Relaxed point defects in GeSiS4 (I-4)

Each is one defect in a periodic cell, named by the atoms that it adds and removes. Nearby atoms may have rearranged, and its site needn't be the most stable one. Unless it was free, the lattice is the bulk crystal's, which may come from another functional.

Sn in place of one S atom (Ge8S31Si8Sn, charge +4), relaxed in r2SCAN:
48
Lattice="-11.2317 0 0 0 -11.2317 0 -5.6159 -5.6159 8.8534" pbc="T T T"
Ge -11.331 -5.616 0.214
Sn -8.807 -8.894 0.759
S -1.293 -1.563 0.861
S -4.313 -9.776 1.146
S -6.864 -1.438 1.054
S -9.944 -4.18 1.151
S -4.376 -4.21 1.174
S -6.849 -7.098 1.318
S -1.345 -7.037 1.45
Si -11.21 -2.755 2.093
Si -5.629 -2.793 2.177
Si -5.583 -8.544 2.302
S -9.924 -12.644 3.127
S -4.293 -12.718 3.213
S -12.572 -3.955 3.219
S -7.029 -3.997 3.226
S -7.063 -9.788 3.264
Si -11.734 -7.661 3.282
S -9.656 -7.216 3.253
S -12.448 -9.647 3.494
S -4.316 -7.329 3.477
Ge -2.833 -13.96 4.321
Ge -8.501 -13.931 4.299
Ge -2.956 -8.731 4.542
Ge -8.38 -8.555 4.626
S -12.733 -7.117 5.381
S -4.051 -4.294 5.41
S -9.769 -4.217 5.389
S -12.843 -12.622 5.628
S -7.225 -12.629 5.58
S -9.715 -9.92 5.703
S -7.115 -6.895 5.655
S -4.217 -10.031 5.764
Si -13.948 -5.515 6.443
Si -8.508 -5.42 6.542
Si -8.465 -11.348 6.72
Si -14.1 -11.359 6.759
S -6.923 -15.629 7.545
S -12.564 -15.537 7.576
S -9.748 -6.79 7.604
S -15.537 -12.6 7.845
S -9.86 -12.583 7.75
S -7.138 -10.082 7.804
S -12.814 -10.047 7.826
S -15.04 -6.793 7.8
Ge -5.984 -6.384 7.884
Ge -11.234 -11.225 8.848
Ge -11.158 -5.626 8.85

Sn in place of one S atom (Ge8S31Si8Sn, charge -1, atomic moments summing to 0.7 μB), loosely relaxed in r2SCAN:
48
Lattice="-11.2317 0 0 0 -11.2317 0 -5.6159 -5.6159 8.8534" pbc="T T T"
Ge -5.695 -11.218 0.027
Ge -11.209 -5.621 0.075
S -1.506 -1.659 0.742
S -4.247 -4.136 1.044
S -4.399 -9.785 1.162
S -1.155 -7.136 1.204
S -6.81 -7.046 1.16
S -10.041 -4.062 1.194
S -6.844 -1.542 1.177
Sn -9.411 -10.522 1.59
Si -11.461 -2.687 2.056
Si -5.515 -2.877 2.218
Si -11.089 -8.488 2.315
Si -5.567 -8.374 2.253
S -4.208 -12.767 3.248
S -10.367 -12.476 3.181
S -12.563 -9.678 3.345
S -4.198 -7.145 3.3
S -6.735 -4.157 3.325
S -12.597 -4.014 3.286
S -6.864 -9.565 3.448
S -9.893 -7.082 3.436
Ge -8.418 -2.754 4.168
Ge -14.042 -14.019 4.447
Ge -14.016 -8.44 4.468
Ge -8.416 -8.317 4.525
S -7.141 -12.601 5.511
S -12.77 -6.93 5.546
S -9.718 -4.187 5.456
S -12.776 -12.614 5.641
S -9.622 -9.892 5.58
S -4.043 -9.92 5.614
S -4.082 -4.237 5.567
S -7.208 -6.892 5.683
Si -8.356 -11.29 6.604
Si -14.127 -5.681 6.599
Si -8.514 -5.463 6.605
Si -14.011 -11.243 6.693
S -15.564 -6.973 7.398
S -9.878 -6.765 7.649
S -7.133 -15.525 7.687
S -9.74 -12.516 7.685
S -12.649 -9.979 7.734
S -7.036 -10.043 7.714
S -12.872 -15.628 7.801
S -15.332 -12.482 7.816
Ge -11.152 -11.228 8.836
Ge -5.717 -5.7 8.77

Sn in place of one S atom (Ge8S31Si8Sn, charge +1, atomic moments summing to 0.6 μB), loosely relaxed in r2SCAN:
48
Lattice="-11.2317 0 0 0 -11.2317 0 -5.6159 -5.6159 8.8534" pbc="T T T"
Ge -5.72 -11.194 0.054
S -1.372 -1.593 0.999
S -4.416 -9.76 1.138
S -1.107 -7.159 1.103
S -9.972 -4.147 1.145
S -4.365 -4.139 1.141
S -6.849 -7.027 1.16
S -6.904 -1.499 1.16
Sn -9.382 -10.349 1.497
Si -11.338 -2.841 2.13
Si -5.575 -8.345 2.229
Si -5.624 -2.83 2.245
Si -11.028 -8.296 2.336
S -10.014 -12.733 3.241
S -4.153 -7.146 3.248
S -4.268 -12.797 3.29
S -12.373 -9.621 3.328
S -12.588 -4.108 3.289
S -7.032 -4.044 3.287
S -6.929 -9.553 3.382
S -9.795 -6.959 3.418
Ge -8.451 -13.959 4.4
Ge -13.948 -8.426 4.405
Ge -2.825 -2.849 4.421
Ge -8.408 -8.285 4.548
S -3.976 -9.959 5.444
S -7.176 -12.513 5.499
S -4.13 -4.298 5.522
S -12.754 -12.688 5.585
S -9.664 -9.824 5.58
S -12.753 -6.913 5.561
S -9.722 -4.153 5.571
S -7.186 -6.872 5.704
Si -13.981 -11.269 6.594
Si -8.41 -11.197 6.637
Si -14.197 -5.736 6.579
Si -8.471 -5.476 6.686
S -15.576 -7.106 7.364
S -9.925 -6.74 7.643
S -15.359 -12.487 7.675
S -9.742 -12.463 7.714
S -12.67 -9.975 7.662
S -7.039 -9.975 7.705
S -7.069 -15.572 7.786
S -13.124 -15.674 8.007
Ge -5.611 -5.818 8.729
Ge -16.799 -11.225 8.825
Ge -11.216 -11.202 8.828

Sn in place of one S atom (Ge8S31Si8Sn, charge +3, atomic moments summing to 0.6 μB), relaxed in r2SCAN:
48
Lattice="-11.2317 0 0 0 -11.2317 0 -5.6159 -5.6159 8.8534" pbc="T T T"
Ge -0.168 -5.537 0.19
Sn -8.79 -9.028 0.617
S -4.264 -9.769 1.144
S -10.022 -4.108 1.148
S -6.776 -1.437 1.112
S -6.861 -7.116 1.225
S -4.352 -4.231 1.19
S -1.188 -1.317 1.185
S -1.51 -6.894 1.388
Si -5.606 -8.549 2.235
Si -5.575 -2.812 2.229
Si -11.235 -2.718 2.227
S -9.785 -7.277 3.026
S -7.143 -9.807 3.095
S -9.833 -12.698 3.23
Si -11.854 -7.64 3.153
S -4.249 -12.743 3.272
S -6.958 -4.032 3.274
S -12.578 -9.615 3.391
S -12.515 -3.966 3.394
S -4.399 -7.311 3.457
Ge -8.437 -13.999 4.382
Ge -2.813 -13.971 4.425
Ge -8.487 -8.544 4.438
Ge -3.009 -8.672 4.534
S -12.74 -7.097 5.317
S -7.213 -7.003 5.409
S -9.715 -4.29 5.428
S -7.196 -12.636 5.642
S -9.757 -9.951 5.563
S -4.022 -4.262 5.558
S -12.859 -12.548 5.687
S -4.25 -9.949 5.798
Si -8.444 -5.569 6.505
Si -13.885 -5.521 6.517
Si -8.477 -11.29 6.661
Si -14.137 -11.284 6.796
S -6.884 -15.845 7.546
S -12.422 -15.542 7.56
S -9.717 -6.901 7.607
S -9.869 -12.525 7.702
S -7.179 -9.991 7.751
S -15.577 -12.522 7.858
S -12.83 -9.982 7.858
Ge -5.968 -6.683 7.939
S -14.853 -6.652 7.997
Ge -11.244 -11.195 8.834
Ge -11.059 -5.67 8.851

Al in place of one Si atom (AlGe8S32Si7, charge +1), relaxed in r2SCAN:
48
Lattice="-11.2317 0 0 0 -11.2317 0 -5.6159 -5.6159 8.8534" pbc="T T T"
S -10.464 -9.16 0.847
S -0.781 -7.707 0.866
S -6.876 -7.077 1.149
S -4.359 -4.168 1.117
S -6.877 -1.456 1.109
S -1.288 -1.407 1.134
S -4.356 -9.785 1.154
S -9.966 -4.243 1.18
Si -5.611 -8.424 2.211
Si -11.239 -2.804 2.158
Si -5.618 -2.807 2.173
Al -11.212 -8.447 2.924
S -9.863 -12.776 3.189
S -4.277 -12.774 3.247
S -12.602 -4.055 3.212
S -6.947 -9.688 3.295
S -4.256 -7.159 3.271
S -6.958 -4.065 3.253
S -12.754 -9.802 3.564
S -9.69 -7.064 3.557
Ge -8.424 -2.809 4.368
Ge -2.829 -2.8 4.379
Ge -8.272 -8.422 4.563
Ge -2.947 -8.431 4.551
S -12.766 -12.605 5.502
S -7.161 -12.607 5.538
S -9.717 -4.261 5.472
S -4.086 -4.258 5.535
S -9.592 -9.87 5.659
S -4.171 -9.871 5.718
S -12.868 -6.982 5.653
S -7.061 -6.98 5.732
Si -13.974 -11.202 6.569
Si -8.497 -5.636 6.556
Si -8.426 -11.337 6.672
Si -14.04 -5.517 6.664
S -7.205 -15.545 7.587
S -15.244 -12.524 7.628
S -12.67 -15.511 7.71
S -9.793 -12.57 7.725
S -12.631 -9.979 7.667
S -9.824 -6.857 7.673
S -7.116 -10.154 7.901
S -15.329 -6.694 7.916
Ge -5.793 -16.776 8.744
Ge -11.245 -16.819 8.844
Ge -16.687 -11.317 8.772
Ge -11.226 -11.258 8.846

Al in place of one Si atom (AlGe8S32Si7, charge +3), relaxed in r2SCAN:
48
Lattice="-11.2317 0 0 0 -11.2317 0 -5.6159 -5.6159 8.8534" pbc="T T T"
Ge -5.583 -11.232 0.1
Ge -0.104 -0.195 0.114
S -10.224 -4.138 0.913
S -6.818 -7.093 0.999
S -1.368 -7.089 1.046
S -4.345 -4.181 1.018
S -4.291 -9.783 1.234
S -6.866 -1.476 1.176
S -1.407 -1.479 1.317
S -9.989 -10.035 1.664
Al -10.801 -7.906 1.977
Si -5.578 -8.371 2.147
Si -11.376 -2.952 2.248
Si -5.616 -2.892 2.167
S -9.915 -12.997 3.242
S -9.541 -6.596 3.173
S -6.946 -4.205 3.198
S -4.281 -12.901 3.287
S -6.959 -9.492 3.308
S -4.264 -7.047 3.271
S -12.649 -4.217 3.374
S -11.049 -9.918 3.523
Ge -8.261 -7.968 4.266
Ge -8.387 -2.961 4.338
Ge -2.867 -2.913 4.474
Ge -3.411 -8.146 4.928
S -9.768 -9.615 5.152
S -7.198 -12.542 5.298
S -4.162 -10.114 5.343
S -12.86 -12.651 5.597
S -12.911 -7.089 5.73
S -4.115 -4.333 5.681
S -9.61 -4.227 5.706
S -7.06 -6.903 5.764
Si -8.513 -11.372 6.412
Si -14.117 -11.324 6.665
Si -14.035 -5.556 6.794
Si -8.364 -5.545 6.786
S -9.984 -12.474 7.396
S -7.328 -9.95 7.444
S -15.603 -12.509 7.655
S -12.843 -9.975 7.691
S -12.664 -15.559 7.821
S -9.732 -6.835 7.785
S -6.976 -15.564 7.906
S -15.307 -6.892 7.911
Ge -11.266 -11.18 8.731
Ge -5.901 -11.204 8.68

Al in place of one Si atom (AlGe8S32Si7, charge +2, atomic moments summing to 0.7 μB), relaxed in r2SCAN:
48
Lattice="-11.2317 0 0 0 -11.2317 0 -5.6159 -5.6159 8.8534" pbc="T T T"
Ge -5.578 -11.176 0.17
S -1.365 -7.059 0.989
S -10.042 -4.228 0.99
S -6.878 -7.069 1.099
S -4.381 -4.157 1.109
S -1.308 -1.618 1.06
S -6.873 -1.429 1.226
S -10.073 -10.096 1.311
S -4.331 -9.706 1.32
Al -10.996 -7.995 2.114
Si -11.253 -2.949 2.162
Si -5.627 -2.84 2.237
Si -5.679 -8.364 2.289
S -11.353 -10.081 2.922
S -9.9 -12.922 3.211
S -4.246 -12.819 3.284
S -7.043 -9.612 3.335
S -9.604 -6.811 3.28
S -12.609 -4.149 3.275
S -6.945 -4.12 3.318
S -4.463 -7.005 3.456
Ge -8.426 -8.253 4.44
Ge -8.428 -2.865 4.409
Ge -13.997 -2.81 4.407
Ge -3.569 -8.002 5.202
S -4.07 -10.103 5.32
S -7.248 -12.519 5.453
S -9.782 -9.736 5.508
S -12.754 -12.582 5.554
S -12.82 -7.063 5.563
S -3.975 -4.266 5.616
S -7.178 -6.956 5.748
S -9.699 -4.218 5.662
Si -8.521 -11.205 6.532
Si -13.854 -5.519 6.644
Si -14.049 -11.295 6.651
Si -8.454 -5.561 6.717
S -7.145 -9.926 7.543
S -15.476 -12.534 7.636
S -9.852 -12.447 7.614
S -15.242 -6.955 7.55
S -7.004 -15.587 7.745
S -12.778 -9.968 7.711
S -9.779 -6.8 7.83
S -12.682 -15.532 7.879
Ge -5.756 -11.236 8.697
Ge -5.711 -5.867 8.695
Ge -11.264 -11.204 8.822

Al in place of one Si atom (AlGe16S64Si15, charge -1), relaxed in r2SCAN:
96
Lattice="0 -11.2317 -8.8534 -11.2317 0 -8.8534 11.2317 0 -8.8534" pbc="T T T"
S -1.433 -9.749 -23.237
Ge -2.816 -8.49 -22.131
S 1.573 -9.866 -21.001
S -1.576 -6.983 -21.003
S -4.107 -9.872 -20.918
Si 2.802 -11.218 -19.929
Si -2.803 -5.631 -19.929
S -7.079 -10.002 -18.854
S 1.464 -6.862 -18.85
S -1.462 -4.368 -18.851
S -1.466 -9.987 -18.849
S 4.158 -9.976 -18.849
S -4.159 -6.873 -18.849
Ge 5.617 -11.226 -17.71
Ge 0.003 -5.616 -17.712
S -9.91 -9.856 -16.606
S -4.372 -9.772 -16.573
S 1.25 -9.77 -16.572
S 6.868 -9.77 -16.569
S -6.87 -7.077 -16.567
S -1.251 -7.078 -16.571
S 4.37 -7.075 -16.573
S -4.363 -4.157 -16.578
S 1.254 -4.17 -16.556
S -1.233 -1.479 -16.602
Si -5.619 -8.426 -15.487
Si -0.001 -8.425 -15.494
Si 5.617 -8.422 -15.488
Al 11.23 -8.425 -15.494
Si -0.002 -2.807 -15.5
Si 5.615 -2.809 -15.483
S -6.947 -9.656 -14.385
S -1.348 -9.674 -14.417
S 4.253 -9.679 -14.434
S -4.255 -7.17 -14.432
S 1.345 -7.175 -14.416
S 6.945 -7.193 -14.385
S -9.803 -7.102 -14.381
S -6.966 -4.065 -14.441
S -1.35 -4.053 -14.415
S 4.266 -4.062 -14.411
S -4.267 -1.551 -14.441
S 1.345 -1.556 -14.419
Ge -8.418 -8.361 -13.277
Ge -2.809 -8.422 -13.274
Ge 2.808 -8.428 -13.274
Ge -8.414 -2.815 -13.285
Ge -2.818 -2.802 -13.285
Ge 2.801 -2.806 -13.276
S -4.081 -4.271 -12.172
S -7.151 -1.345 -12.174
S -4.058 -9.886 -12.137
S 1.561 -9.889 -12.137
S -7.127 -6.976 -12.067
S -1.563 -6.959 -12.139
S 4.056 -6.963 -12.138
S -9.655 -4.27 -12.133
S 1.55 -4.265 -12.138
S 7.175 -4.268 -12.136
S -1.578 -1.346 -12.133
S 4.056 -1.348 -12.137
Si -2.795 -11.228 -11.06
Si -8.398 -5.613 -11.056
Si -2.812 -5.59 -11.079
Si 2.793 -5.621 -11.059
Si -8.421 -0.027 -11.079
Si -2.835 -0.004 -11.056
S -1.449 -4.319 -10.068
S -9.784 -1.298 -10.069
S -1.443 -10.001 -9.986
S -4.154 -6.846 -10.001
S 1.441 -6.849 -9.986
S 4.156 -4.368 -9.998
S -7.08 -4.344 -9.961
S -4.154 -1.272 -9.961
S 1.461 -1.249 -9.997
S 7.074 -1.249 -9.999
Ge -0.065 -5.609 -8.856
Ge 5.614 -5.623 -8.857
Ge -11.168 -0.009 -8.856
Ge -0.004 -0.001 -8.859
Ge -5.61 -5.606 -8.849
Ge -5.623 -0.011 -8.848
S -1.325 -6.993 -7.751
S -4.359 -4.158 -7.694
S 1.231 -4.138 -7.75
S -6.875 -1.459 -7.692
S 4.362 -1.459 -7.723
S -1.255 -1.447 -7.701
Si 5.616 -2.809 -6.652
Si 0.002 -2.81 -6.646
S -1.346 -4.061 -5.567
S -4.267 -1.556 -5.557
S 1.349 -1.564 -5.561
Ge -2.802 -2.811 -4.423
S -1.551 -1.352 -3.286

Al in place of one Si atom (AlGe16S64Si15, atomic moments summing to 0.6 μB), relaxed in r2SCAN:
96
Lattice="0 -11.2317 -8.8534 -11.2317 0 -8.8534 11.2317 0 -8.8534" pbc="T T T"
Al 0 -8.426 -24.338
S -1.418 -9.748 -23.211
Ge -2.832 -8.483 -22.107
S 1.57 -9.852 -20.984
S -1.567 -6.999 -20.985
S -4.116 -9.878 -20.91
Si 2.805 -11.22 -19.924
Si -2.803 -5.631 -19.925
S -1.451 -4.376 -18.856
S -7.072 -10.007 -18.85
S -1.474 -9.991 -18.843
S 4.159 -9.981 -18.841
S -4.157 -6.869 -18.842
S 1.475 -6.862 -18.846
Ge 5.622 -11.231 -17.705
Ge 0.011 -5.618 -17.705
Ge 5.619 -5.603 -17.691
S -9.911 -9.847 -16.619
S -4.363 -9.778 -16.565
S 1.253 -9.774 -16.567
S 6.876 -9.766 -16.567
S -6.872 -7.081 -16.566
S -1.249 -7.074 -16.567
S 4.364 -7.071 -16.563
S -4.361 -4.157 -16.574
S 1.258 -4.161 -16.554
S -1.237 -1.464 -16.585
Si -5.614 -8.428 -15.49
Si 0.001 -8.425 -15.493
Si 5.615 -8.422 -15.489
Si -0.004 -2.809 -15.492
Si 5.616 -2.81 -15.479
S -6.958 -9.662 -14.398
S -1.346 -9.678 -14.418
S 4.261 -9.683 -14.429
S -4.259 -7.168 -14.429
S 1.348 -7.173 -14.416
S 6.959 -7.19 -14.395
S -9.812 -7.105 -14.357
S -6.967 -4.073 -14.445
S -1.352 -4.063 -14.419
S 4.267 -4.063 -14.407
S -4.263 -1.546 -14.442
S 1.338 -1.549 -14.411
Ge -8.398 -8.369 -13.255
Ge -2.803 -8.417 -13.28
Ge 2.806 -8.432 -13.278
Ge -8.407 -2.81 -13.29
Ge -2.822 -2.81 -13.29
Ge 2.806 -2.804 -13.278
Ge 8.428 -2.816 -13.278
S -4.088 -4.271 -12.171
S -7.141 -1.346 -12.174
S -4.048 -9.877 -12.13
S 1.564 -9.897 -12.138
S -7.115 -6.969 -12.063
S -1.562 -6.951 -12.139
S 4.05 -6.972 -12.128
S -9.646 -4.263 -12.13
S 1.556 -4.264 -12.136
S 7.175 -4.273 -12.136
S -1.584 -1.357 -12.127
S 4.058 -1.344 -12.138
Si -2.795 -11.23 -11.058
Si -2.818 -5.589 -11.08
Si 2.796 -5.62 -11.057
Si -8.413 -0.03 -11.08
Si -8.392 -5.606 -11.047
Si -2.839 -0.014 -11.046
S -1.454 -4.313 -10.062
S -9.776 -1.309 -10.066
S -1.431 -9.992 -9.994
S 1.434 -6.86 -9.993
S -4.161 -6.845 -10
S 4.153 -4.366 -9.992
S -7.077 -4.336 -9.952
S -4.154 -1.285 -9.952
S 7.08 -1.252 -9.994
S 1.454 -1.244 -10.001
Ge -0.055 -5.597 -8.872
Ge 5.613 -5.619 -8.852
Ge -11.176 -0.026 -8.875
Ge -0.007 -0.001 -8.851
Ge -5.617 -0.017 -8.838
S -1.32 -7.004 -7.762
S -4.352 -4.164 -7.682
S 1.238 -4.158 -7.729
S -6.878 -1.454 -7.681
S -1.254 -1.458 -7.7
S 4.365 -1.459 -7.72
Si 0.005 -2.812 -6.638
Si 5.617 -2.809 -6.647
S -1.339 -4.071 -5.56
S -4.266 -1.557 -5.553
S 1.354 -1.559 -5.566
S -1.555 -1.353 -3.286

Ni in place of one Si atom (Ge8NiS32Si7, charge -2, atomic moments summing to 1.7 μB), loosely relaxed in r2SCAN:
48
Lattice="-11.2317 0 0 0 -11.2317 0 -5.6159 -5.6159 8.8534" pbc="T T T"
Ge -11.123 -11.244 0.047
Ge -0.119 -5.607 0.041
S -4.377 -9.763 1.13
S -6.872 -7.085 1.112
S -10.003 -4.146 1.125
S -6.869 -1.457 1.15
S -1.233 -1.501 1.109
S -9.863 -9.976 1.221
S -1.379 -6.905 1.191
S -4.376 -4.166 1.159
Ni -11.23 -8.425 2.036
Si -5.622 -8.413 2.229
Si -11.23 -2.812 2.214
Si -5.616 -2.801 2.224
S -9.885 -12.799 3.316
S -4.254 -12.778 3.278
S -12.593 -9.695 3.259
S -6.955 -9.641 3.316
S -4.283 -7.184 3.308
S -9.884 -7.141 3.258
S -6.959 -4.053 3.302
S -12.564 -4.047 3.337
Ge -13.995 -8.507 4.359
Ge -8.486 -8.326 4.364
Ge -14.031 -14.023 4.451
Ge -8.434 -14.045 4.457
S -9.674 -9.89 5.504
S -12.796 -6.966 5.509
S -12.815 -12.551 5.602
S -7.18 -12.595 5.593
S -4.089 -9.852 5.612
S -7.158 -6.999 5.626
S -9.651 -4.29 5.604
S -4.057 -4.256 5.576
Si -8.423 -11.175 6.616
Si -14.043 -5.665 6.608
Si -14.098 -11.213 6.668
Si -8.37 -5.623 6.679
S -7.037 -9.913 7.601
S -15.417 -6.923 7.606
S -12.709 -15.619 7.694
S -9.75 -12.449 7.711
S -12.695 -9.969 7.711
S -9.768 -6.863 7.731
S -7.039 -15.622 7.772
S -15.418 -12.451 7.767
Ge -11.238 -16.836 8.847
Ge -11.24 -11.23 8.84

Ni in place of one Si atom (Ge8NiS32Si7, atomic moments summing to 1.6 μB), relaxed in r2SCAN:
48
Lattice="-11.2317 0 0 0 -11.2317 0 -5.6159 -5.6159 8.8534" pbc="T T T"
Ge -0.026 -5.586 0.03
Ge -11.22 -0.03 0.04
S -4.363 -9.758 1.113
S -6.884 -7.079 1.098
S -4.371 -4.162 1.149
S -6.865 -1.455 1.148
S -1.268 -1.502 1.143
S -1.278 -7.005 1.214
S -9.976 -4.149 1.166
S -9.974 -9.879 1.26
Ni -11.232 -8.42 2.196
Si -5.621 -8.409 2.184
Si -11.235 -2.811 2.243
Si -5.614 -2.802 2.222
S -12.678 -9.681 3.153
S -9.814 -7.15 3.19
S -9.889 -12.78 3.311
S -4.253 -12.787 3.288
S -6.944 -9.669 3.275
S -4.292 -7.144 3.267
S -12.565 -4.067 3.336
S -6.961 -4.05 3.3
Ge -14.05 -14.047 4.45
Ge -8.423 -14.032 4.444
Ge -8.412 -8.394 4.388
Ge -2.828 -8.427 4.372
S -9.675 -9.869 5.521
S -4.074 -9.88 5.544
S -12.794 -6.991 5.536
S -12.809 -12.584 5.599
S -7.17 -12.58 5.587
S -7.156 -6.967 5.577
S -9.662 -4.286 5.575
S -4.073 -4.286 5.576
Si -8.424 -11.197 6.624
Si -14.046 -5.649 6.629
Si -14.063 -11.215 6.65
Si -8.399 -5.619 6.66
S -12.7 -15.617 7.698
S -7.049 -15.602 7.744
S -15.406 -12.461 7.741
S -9.76 -12.452 7.712
S -12.692 -9.952 7.692
S -7.067 -9.945 7.693
S -15.381 -6.9 7.723
S -9.76 -6.876 7.72
Ge -11.245 -11.211 8.839
Ge -11.228 -5.619 8.846

Ni in place of one Si atom (Ge8NiS32Si7, charge +2), loosely relaxed in r2SCAN:
48
Lattice="-11.2317 0 0 0 -11.2317 0 -5.6159 -5.6159 8.8534" pbc="T T T"
Ge -0.116 -0.136 0.127
S -4.41 -9.79 1.053
S -6.845 -7.059 1.066
S -9.873 -4.151 1.145
S -1.375 -6.458 1.247
S -4.317 -4.169 1.155
S -1.319 -1.684 1.166
S -6.84 -1.503 1.163
Ni -11.348 -7.917 2.031
Si -5.658 -8.457 2.134
Si -5.577 -2.838 2.235
S -10.936 -10.054 2.26
Si -11.177 -2.896 2.271
S -1.636 -9.369 2.422
S -7.043 -9.652 3.206
S -4.227 -7.243 3.212
S -9.892 -7.005 3.245
S -4.185 -12.863 3.315
S -9.877 -12.834 3.342
S -6.93 -4.075 3.317
S -12.469 -4.191 3.395
Ge -8.429 -8.314 4.342
Ge -8.345 -14.025 4.47
Ge -2.886 -8.483 4.46
Ge -14.03 -2.939 4.469
S -4.007 -10.097 5.435
S -7.101 -12.491 5.506
S -9.685 -9.797 5.497
S -7.13 -6.879 5.49
S -12.748 -12.751 5.645
S -12.815 -7.131 5.631
S -4.096 -4.411 5.554
S -9.612 -4.184 5.684
Si -8.35 -11.099 6.537
Si -13.98 -11.353 6.659
Si -14.054 -5.681 6.675
Si -8.374 -5.603 6.663
S -6.949 -9.763 7.454
S -12.633 -15.671 7.627
S -12.631 -10.027 7.638
S -15.44 -12.489 7.746
S -9.689 -6.911 7.709
S -6.998 -15.6 7.8
S -9.553 -12.392 7.754
S -15.283 -6.841 8.005
Ge -5.586 -11.004 8.701
Ge -11.156 -11.221 8.83
Ge -11.221 -5.71 8.813

Ni in place of one Si atom (Ge8NiS32Si7, charge -4, atomic moments summing to 3 μB), loosely relaxed in r2SCAN:
48
Lattice="-11.2317 0 0 0 -11.2317 0 -5.6159 -5.6159 8.8534" pbc="T T T"
Ge -11.208 -11.192 0.006
Ge -0.085 -5.609 0.117
Ge -5.539 -5.579 0.245
S -4.059 -3.806 0.931
S -6.979 -7.395 0.993
S -1.314 -1.493 0.996
S -4.398 -9.856 1.139
S -10.002 -9.784 1.088
S -1.261 -7.038 1.209
S -10.039 -4.074 1.206
S -6.811 -1.489 1.179
Si -5.72 -8.526 2.187
Si -5.415 -2.818 2.16
Si -11.295 -2.688 2.228
Ni -11.223 -8.46 2.378
S -6.642 -4.212 3.098
S -12.803 -9.805 3.191
S -10.084 -12.627 3.328
S -4.375 -7.247 3.251
S -9.718 -7.112 3.264
S -12.601 -3.972 3.341
S -4.278 -12.711 3.4
S -6.929 -9.753 3.429
Ge -8.383 -2.802 4.231
Ge -2.872 -8.548 4.344
Ge -8.417 -8.375 4.422
Ge -14.047 -13.967 4.496
S -12.855 -6.994 5.439
S -9.67 -4.252 5.543
S -7.16 -12.574 5.567
S -9.642 -9.857 5.595
S -4.069 -4.26 5.571
S -12.807 -12.57 5.702
S -4.113 -9.879 5.672
S -7.145 -6.977 5.657
Si -8.401 -11.251 6.65
Si -14.07 -5.687 6.576
Si -8.439 -5.577 6.598
Si -14.041 -11.164 6.756
S -12.727 -15.665 7.649
S -15.432 -6.904 7.634
S -9.804 -6.855 7.641
S -7.104 -15.587 7.708
S -9.765 -12.443 7.717
S -7.032 -9.964 7.677
S -15.373 -12.408 7.838
S -12.645 -9.958 7.75
Ge -11.26 -5.65 8.818

Ni in place of one Si atom (Ge8NiS32Si7, charge -3, atomic moments summing to 0.9 μB), loosely relaxed in r2SCAN:
48
Lattice="-11.2317 0 0 0 -11.2317 0 -5.6159 -5.6159 8.8534" pbc="T T T"
Ge -11.091 -11.216 0.066
Ge -0.135 -5.654 0.066
S -4.384 -9.764 1.119
S -6.862 -7.092 1.094
S -10.009 -4.142 1.11
S -1.228 -1.508 1.097
S -9.897 -9.907 1.236
S -1.334 -6.992 1.189
S -4.375 -4.168 1.161
S -6.874 -1.458 1.151
Ni -11.208 -8.43 2.199
Si -5.62 -8.414 2.232
Si -11.233 -2.815 2.198
Si -5.617 -2.801 2.222
S -12.718 -9.74 3.166
S -9.819 -7.079 3.247
S -9.889 -12.796 3.306
S -4.254 -12.779 3.272
S -6.948 -9.635 3.319
S -4.303 -7.184 3.322
S -12.56 -4.053 3.334
S -6.959 -4.052 3.3
Ge -2.777 -8.547 4.348
Ge -14.026 -14.026 4.447
Ge -8.465 -8.273 4.36
Ge -8.441 -14.042 4.452
S -9.668 -9.865 5.486
S -12.778 -6.97 5.467
S -7.185 -12.584 5.578
S -12.817 -12.538 5.589
S -9.643 -4.288 5.609
S -4.049 -4.263 5.567
S -4.11 -9.849 5.665
S -7.13 -6.993 5.693
Si -8.424 -11.153 6.6
Si -14.035 -5.699 6.576
Si -14.112 -11.224 6.679
Si -8.352 -5.608 6.703
S -7.035 -9.929 7.61
S -15.414 -6.929 7.575
S -12.729 -15.632 7.679
S -9.748 -12.439 7.689
S -12.692 -9.973 7.705
S -9.783 -6.854 7.719
S -7.059 -15.603 7.813
S -15.394 -12.476 7.784
Ge -11.25 -16.83 8.837
Ge -11.235 -11.232 8.83

Ni in place of one Si atom (Ge8NiS32Si7, charge -1, atomic moments summing to 2.4 μB), relaxed in r2SCAN:
48
Lattice="-11.2317 0 0 0 -11.2317 0 -5.6159 -5.6159 8.8534" pbc="T T T"
Ge -11.182 -11.222 0.01
Ge -0.059 -5.63 0.009
S -9.947 -9.828 1.131
S -4.375 -9.768 1.139
S -6.872 -7.078 1.123
S -1.294 -7.044 1.12
S -9.999 -4.17 1.139
S -6.87 -1.459 1.141
S -1.24 -1.473 1.119
S -4.371 -4.162 1.151
Ni -11.232 -8.427 2.208
Si -5.622 -8.414 2.223
Si -11.231 -2.808 2.205
Si -5.615 -2.801 2.218
S -9.88 -12.784 3.283
S -4.255 -12.778 3.277
S -12.63 -9.709 3.289
S -6.966 -9.651 3.303
S -4.271 -7.173 3.291
S -9.848 -7.13 3.293
S -12.569 -4.054 3.307
S -6.96 -4.051 3.297
Ge -14.038 -14.034 4.434
Ge -8.432 -14.034 4.436
Ge -2.804 -8.473 4.405
Ge -8.447 -8.362 4.414
S -9.677 -9.884 5.534
S -12.796 -6.975 5.538
S -12.804 -12.569 5.582
S -7.18 -12.586 5.582
S -4.091 -9.866 5.612
S -7.153 -6.987 5.628
S -9.667 -4.281 5.571
S -4.058 -4.269 5.564
Si -8.425 -11.197 6.629
Si -14.042 -5.647 6.623
Si -14.069 -11.223 6.655
Si -8.399 -5.611 6.658
S -12.704 -15.608 7.701
S -7.067 -15.595 7.737
S -15.385 -12.478 7.745
S -9.755 -12.463 7.719
S -12.686 -9.968 7.7
S -7.051 -9.945 7.656
S -15.405 -6.899 7.658
S -9.771 -6.862 7.719
Ge -11.236 -16.839 8.848
Ge -11.238 -11.226 8.844
